Relaxed structures: Pm-3m ScF3(110) on I-4 BAsO4(100)

4 cells of ScF3(110) on 3 of BAsO4(100), with [001] along [011]; the film is strained by +3.4% and −4.5% in the plane and +1.3% along its normal. The learned potential PET-MAD placed the film on the substrate, for up to three pairs of terminations. DFT then relaxed up to 6 Å on each side of the interface, with the rest of the substrate held and the rest of the film rigid, and the same atoms of each slab alone.

The interface (27 As, 27 B, 84 F, 108 O and 28 Sc atoms), relaxed in r2SCAN+rVV10:
274
Lattice="4.4472 6.8046 0 -8.8945 6.8046 0 0 0 56" pbc="T T F"
O -1.49 4.058 7.596
O -5.938 10.863 7.596
O -1.49 10.863 7.596
O -3.524 5.933 8.287
O 0.923 5.933 8.287
O -3.524 12.737 8.287
As -2.167 4.945 8.735
As 2.28 4.945 8.735
As -2.167 11.75 8.735
B -4.31 6.535 9.231
B 0.138 6.535 9.231
B -4.31 13.34 9.231
O -5.6 6.198 9.48
O -1.153 6.198 9.48
O 3.295 6.198 9.48
O -8.195 7.59 9.94
O -3.748 7.59 9.94
O 0.7 7.59 9.94
O -2.9 4.258 10.135
O 1.547 4.258 10.135
O -2.9 11.063 10.135
O -1.248 2.603 10.416
O -5.695 9.407 10.416
O -1.248 9.407 10.416
B -2.234 3.441 11.119
B 2.213 3.441 11.119
B -2.234 10.245 11.119
As -0.03 1.728 11.167
As -4.477 8.532 11.167
As -0.03 8.532 11.167
O -3.239 2.638 11.85
O 1.208 2.638 11.85
O -3.239 9.442 11.85
O -1.5 4.206 12.143
O -5.947 11.011 12.143
O -1.5 11.011 12.143
O -0.732 0.8 12.385
O -5.18 7.605 12.385
O -0.732 7.605 12.385
O -3.455 6.006 12.65
O 0.993 6.006 12.65
O -3.455 12.811 12.65
B 0 0 13.377
As -6.671 5.103 13.377
As -2.224 5.103 13.377
As 2.224 5.103 13.377
B -4.447 6.805 13.377
B 0 6.805 13.377
O -5.439 6.006 14.111
O -0.992 6.006 14.111
O 3.455 6.006 14.111
O -8.161 7.603 14.369
O -3.714 7.603 14.369
O 0.734 7.603 14.369
O -2.957 4.2 14.609
O 1.49 4.201 14.609
O -2.957 11.005 14.609
O -1.232 2.604 14.867
O -5.679 9.409 14.867
O -1.232 9.409 14.867
As 0 1.701 15.601
B -2.224 3.402 15.601
B 2.224 3.402 15.601
As -4.447 8.506 15.601
As 0 8.506 15.601
B -2.224 10.207 15.601
O -3.216 2.604 16.334
O 1.232 2.604 16.334
O -3.216 9.409 16.334
O -1.49 4.2 16.593
O -5.937 11.005 16.593
O -1.49 11.005 16.593
O -0.734 0.798 16.832
O -5.181 7.603 16.832
O -0.734 7.603 16.832
O -3.455 6.006 17.091
O 0.992 6.006 17.091
O -3.455 12.811 17.091
B 0 0 17.824
As -6.671 5.103 17.824
As -2.224 5.103 17.824
As 2.224 5.103 17.824
B -4.447 6.805 17.824
B 0 6.805 17.824
O -5.439 6.006 18.558
O -0.992 6.006 18.558
O 3.455 6.006 18.558
O -8.161 7.603 18.816
O -3.714 7.603 18.816
O 0.734 7.603 18.816
O -2.957 4.2 19.056
O 1.49 4.201 19.056
O -2.957 11.005 19.056
O -1.232 2.604 19.314
O -5.679 9.409 19.314
O -1.232 9.409 19.314
As 0 1.701 20.048
B -2.224 3.402 20.048
B 2.224 3.402 20.048
As -4.447 8.506 20.048
As 0 8.506 20.048
B -2.224 10.207 20.048
O -3.216 2.604 20.781
O 1.232 2.604 20.781
O -3.216 9.409 20.781
O -1.49 4.2 21.04
O -5.937 11.005 21.04
O -1.49 11.005 21.04
O -0.734 0.798 21.279
O -5.181 7.603 21.279
O -0.734 7.603 21.279
O -3.455 6.006 21.538
O 0.992 6.006 21.538
O -3.455 12.811 21.538
As -6.661 5.11 22.266
As -2.237 5.089 22.264
As 2.218 5.106 22.258
B -4.442 6.805 22.252
B -0.009 6.79 22.274
B 4.436 6.803 22.274
O -5.434 6.017 22.996
O -1.014 5.993 22.992
O 3.445 6.001 22.993
O -3.696 7.628 23.212
O -8.202 7.615 23.26
O 0.719 7.562 23.294
O -2.99 4.185 23.478
O 1.472 4.233 23.487
O -2.866 10.989 23.513
O -5.676 9.475 23.597
O -1.191 2.705 23.815
O -1.209 9.328 23.912
As -4.44 8.624 24.344
B -6.66 10.217 24.434
As -0.002 1.725 24.501
B -2.257 3.43 24.516
As 0.043 8.419 24.582
B -2.194 10.194 24.569
O -3.191 2.572 25.237
O 1.281 2.579 25.17
O -3.262 9.433 25.222
O -5.898 10.941 25.422
O -1.668 4.337 25.505
O -5.265 7.711 25.514
O -1.528 10.976 25.605
O -0.747 0.861 25.738
O -0.543 7.493 25.863
O -3.5 12.81 25.865
O 0.888 5.565 26.113
O -3.338 6.447 26.061
B -4.642 6.79 26.314
B 4.365 6.735 26.637
As -6.752 5.169 26.746
As 2.264 4.798 26.81
As -2.481 5.103 26.769
B 0.044 6.501 26.766
O -5.43 6.165 27.221
O 3.397 5.935 27.34
O -1.162 5.925 27.519
F -8.292 7.39 27.718
O -3.476 4.29 27.768
F 0.712 7.051 27.884
F -4.575 8.921 28.032
O 1.914 3.798 28.06
O -2.845 11.478 28.205
F -1.744 2.286 28.507
Sc -5.655 9.601 29.442
Sc -3.016 3.167 29.55
Sc -7.937 6.191 29.589
Sc -0.8 6.64 29.61
F -6.63 7.785 29.582
F -0.162 8.568 29.576
F -1.782 4.864 29.849
F -4.817 11.508 29.824
F -0.136 0.558 30.751
F -4.329 4.197 30.797
F 0.478 5.876 30.812
F -2.156 7.32 30.828
F -4.419 8.942 30.925
F 2.033 3.552 30.952
F -6.824 5.462 31.026
F -2.421 2.142 31.164
Sc -5.464 4.719 32.341
Sc -3.277 8.142 32.346
F -2.072 9.776 32.32
Sc -1.07 1.305 32.372
F -0.073 3.092 32.38
Sc 1.212 4.675 32.355
F 2.412 6.316 32.449
F -4.403 6.46 32.358
F 0.079 0.463 33.789
F -2.144 2.164 33.789
F -4.368 3.866 33.789
F 2.303 3.866 33.789
F -6.591 5.567 33.789
F 0.079 5.567 33.789
F -2.144 7.268 33.789
F -4.368 8.969 33.789
Sc -3.256 3.015 35.233
F -2.144 4.716 35.233
Sc -7.703 6.417 35.233
Sc -1.032 6.417 35.233
F -6.591 8.118 35.233
F 0.079 8.119 35.233
Sc -5.48 9.82 35.233
F -4.368 11.521 35.233
F 0.079 0.463 36.678
F -2.144 2.164 36.678
F -4.368 3.866 36.678
F 2.303 3.866 36.678
F -6.591 5.567 36.678
F 0.079 5.567 36.678
F -2.144 7.268 36.678
F -4.368 8.969 36.678
Sc -1.032 1.314 38.122
F 0.079 3.015 38.122
Sc -5.48 4.716 38.122
Sc 1.191 4.716 38.122
F -4.368 6.417 38.122
F 2.303 6.417 38.122
Sc -3.256 8.118 38.122
F -2.144 9.82 38.122
F 0.079 0.463 39.567
F -2.144 2.164 39.567
F -4.368 3.866 39.567
F 2.303 3.866 39.567
F -6.591 5.567 39.567
F 0.079 5.567 39.567
F -2.144 7.268 39.567
F -4.368 8.969 39.567
Sc -3.256 3.015 41.011
F -2.144 4.716 41.011
Sc -7.703 6.417 41.011
Sc -1.032 6.417 41.011
F -6.591 8.118 41.011
F 0.079 8.119 41.011
Sc -5.48 9.82 41.011
F -4.368 11.521 41.011
F 0.079 0.463 42.456
F -2.144 2.164 42.456
F -4.368 3.866 42.456
F 2.303 3.866 42.456
F -6.591 5.567 42.456
F 0.079 5.567 42.456
F -2.144 7.268 42.456
F -4.368 8.969 42.456
Sc -1.032 1.313 43.893
F 0.082 3.012 43.874
Sc -5.479 4.715 43.893
Sc 1.192 4.715 43.893
F -4.365 6.414 43.874
F 2.306 6.414 43.874
Sc -3.255 8.117 43.893
F -2.141 9.816 43.874
F -2.211 2.226 45.253
F -6.659 5.628 45.253
F 0.012 5.628 45.253
F -4.435 9.03 45.253
F -0.097 0.58 45.485
F -4.544 3.983 45.485
F 2.126 3.983 45.485
F -2.321 7.385 45.485
Sc -3.228 3.025 46.723
F -2.315 4.861 46.714
Sc -7.675 6.427 46.723
Sc -1.004 6.427 46.723
F -6.762 8.263 46.714
F -0.091 8.263 46.714
Sc -5.451 9.83 46.723
F -4.538 11.665 46.714
F -2.564 2.587 48.373
F -7.011 5.989 48.373
F -0.34 5.989 48.373
F -4.788 9.392 48.373

The strained slab of Pm-3m ScF3(110) alone (84 F and 28 Sc atoms), relaxed in r2SCAN+rVV10:
112
Lattice="4.4472 6.8046 0 -8.8945 6.8046 0 0 0 34.56" pbc="T T F"
F -7.677 6.309 6.95
F -1.128 6.423 6.944
F -2.967 2.911 6.968
F -5.324 9.813 6.952
Sc -3.239 3.014 8.763
Sc -7.711 6.419 8.763
Sc -1.048 6.429 8.76
F -6.645 8.155 8.85
Sc -5.469 9.818 8.763
F 0.105 8.108 8.864
F -2.213 4.766 8.965
F -4.35 11.51 8.994
F -0.061 0.523 10.038
F -4.545 3.87 10.031
F 2.186 3.907 10.056
F 0.146 5.534 10.095
F -6.491 5.622 10.124
F -2.21 7.37 10.074
F -4.339 8.888 10.112
F -2.093 2.181 10.151
Sc -1.03 1.308 11.598
F 0.093 3 11.633
Sc -5.477 4.71 11.587
Sc 1.19 4.71 11.589
F -4.32 6.381 11.628
F 2.307 6.409 11.622
Sc -3.255 8.114 11.6
F -2.174 9.836 11.628
F 0.082 0.457 13.028
F -2.142 2.159 13.028
F -4.365 3.86 13.028
F 2.306 3.86 13.028
F -6.589 5.561 13.028
F 0.082 5.561 13.028
F -2.142 7.262 13.028
F -4.365 8.963 13.028
Sc -3.253 3.009 14.473
F -2.142 4.71 14.473
Sc -7.701 6.411 14.473
Sc -1.03 6.411 14.473
F -6.589 8.113 14.473
F 0.082 8.113 14.473
Sc -5.477 9.814 14.473
F -4.365 11.515 14.473
F 0.082 0.457 15.917
F -2.142 2.159 15.917
F -4.365 3.86 15.917
F 2.306 3.86 15.917
F -6.589 5.561 15.917
F 0.082 5.561 15.917
F -2.142 7.262 15.917
F -4.365 8.963 15.917
Sc -1.03 1.308 17.362
F 0.082 3.009 17.362
Sc -5.477 4.71 17.362
Sc 1.194 4.71 17.362
F -4.365 6.411 17.362
F 2.306 6.411 17.362
Sc -3.253 8.113 17.362
F -2.142 9.814 17.362
F 0.082 0.457 18.806
F -2.142 2.159 18.806
F -4.365 3.86 18.806
F 2.306 3.86 18.806
F -6.589 5.561 18.806
F 0.082 5.561 18.806
F -2.142 7.262 18.806
F -4.365 8.963 18.806
Sc -3.253 3.009 20.251
F -2.142 4.71 20.251
Sc -7.701 6.411 20.251
Sc -1.03 6.411 20.251
F -6.589 8.113 20.251
F 0.082 8.113 20.251
Sc -5.477 9.814 20.251
F -4.365 11.515 20.251
F 0.082 0.457 21.695
F -2.142 2.159 21.695
F -4.365 3.86 21.695
F 2.306 3.86 21.695
F -6.589 5.561 21.695
F 0.082 5.561 21.695
F -2.142 7.262 21.695
F -4.365 8.963 21.695
Sc -1.029 1.307 23.132
F 0.085 3.006 23.113
Sc -5.476 4.709 23.132
Sc 1.195 4.709 23.132
F -4.362 6.408 23.113
F 2.309 6.408 23.113
Sc -3.252 8.111 23.132
F -2.139 9.81 23.113
F -2.209 2.22 24.493
F -6.656 5.622 24.493
F 0.015 5.622 24.493
F -4.432 9.024 24.493
F -0.095 0.574 24.724
F -4.542 3.977 24.724
F 2.129 3.977 24.724
F -2.318 7.379 24.724
Sc -3.225 3.019 25.963
F -2.312 4.855 25.953
Sc -7.672 6.421 25.963
Sc -1.001 6.421 25.963
F -6.759 8.257 25.953
F -0.089 8.257 25.953
Sc -5.449 9.824 25.963
F -4.536 11.659 25.953
F -2.561 2.581 27.612
F -7.009 5.983 27.612
F -0.338 5.983 27.612
F -4.785 9.386 27.612
